Relaxed surfaces of NpOSe (P4/nmm)

Miller indices refer to the conventional cell with roughly a = 3.9 Å, c = 7.0 Å. A slab's termination, or an adsorbate's site, needn't be the most stable one. Unless it was free, the lattice is the bulk crystal's, which may come from another functional.

A (201) slab (12 Np, 12 O and 12 Se atoms, net moment 36 μB), relaxed in r2SCAN:
36
Lattice="3.8761 0 0 0 14.5953 0 0 0 27.0737" pbc="T T F"
Se 2.907 1.528 7.693
Np 2.907 4.394 8.75
O 0.969 5.441 8.69
O 2.907 13.181 8.95
Np 0.969 14.485 9.197
Se 2.907 8.462 9.442
Se 0.969 2.79 10.206
Np 2.907 11.531 10.445
O 2.907 5.429 10.661
O 0.969 12.671 10.708
Np 0.969 6.763 10.816
Se 2.907 0.575 11.488
Se 0.969 9.763 11.854
Np 2.907 3.663 12.396
O 0.969 4.904 12.575
O 2.907 12.261 12.614
Np 0.969 13.511 12.97
Se 2.907 7.423 13.172
Se 0.969 1.966 13.901
Np 2.907 10.474 14.104
O 2.907 4.485 14.498
O 0.969 11.724 14.459
Np 0.969 5.726 14.678
Se 2.907 14.221 15.22
Se 0.969 8.814 15.586
Np 2.907 2.626 16.258
O 0.969 3.96 16.412
O 2.907 11.313 16.366
Np 0.969 12.454 16.629
Se 2.907 6.599 16.868
Se 0.969 0.927 17.632
Np 2.907 9.499 17.877
O 0.969 10.804 18.124
Np 0.969 4.995 18.324
O 2.907 3.949 18.384
Se 0.969 7.862 19.38
